Relaxed structures: Fm-3m Al(111) on C2/c Ta2O5(100)

4 cells of Al(111) on 1 of Ta2O5(100), with [1-21] along [010]; the film is strained by −0.7% and −2.0% in the plane and +1.3% along its normal. The learned potential PET-MAD placed the film on the substrate, for up to three pairs of terminations. DFT then relaxed up to 6 Å on each side of the interface, with the rest of the substrate held and the rest of the film rigid, and the same atoms of each slab alone.

The slab of C2/c Ta2O5(100) alone (30 O and 12 Ta atoms), relaxed in r2SCAN+rVV10:
42
Lattice="4.8378 0 0 0 5.5109 0 0 0 30.72" pbc="T T F"
O 4.69 2.388 6.555
O 0.137 5.141 6.557
Ta 3.755 0.892 7.363
O 2.269 2.119 7.37
Ta 1.074 3.646 7.364
O 2.556 4.876 7.369
O 4.342 0.986 9.158
O 0.492 3.737 9.16
O 2.139 0.108 10.498
O 2.699 2.864 10.497
Ta 3.644 1.339 10.892
Ta 1.195 4.095 10.892
O 0.348 2.291 11.706
O 4.49 5.046 11.706
O 2.767 1.221 12.81
O 2.071 3.976 12.81
Ta 1.231 2.188 13.627
Ta 3.607 4.943 13.627
O 0.273 0.659 14.013
O 4.565 3.414 14.013
O 1.959 2.548 15.358
O 2.879 5.304 15.358
O 4.565 1.682 16.703
O 0.273 4.437 16.703
Ta 3.607 0.153 17.089
Ta 1.231 2.908 17.089
O 2.071 1.12 17.906
O 2.767 3.876 17.906
O 4.49 0.052 19.013
O 0.349 2.808 19.013
Ta 1.192 1.016 19.828
Ta 3.646 3.771 19.828
O 2.697 2.242 20.215
O 2.141 4.997 20.215
O 0.486 1.357 21.562
O 4.354 4.112 21.561
O 2.561 0.216 23.317
O 2.28 2.971 23.317
Ta 1.078 1.455 23.354
Ta 3.763 4.211 23.354
O 4.69 2.703 24.158
O 0.15 5.458 24.158
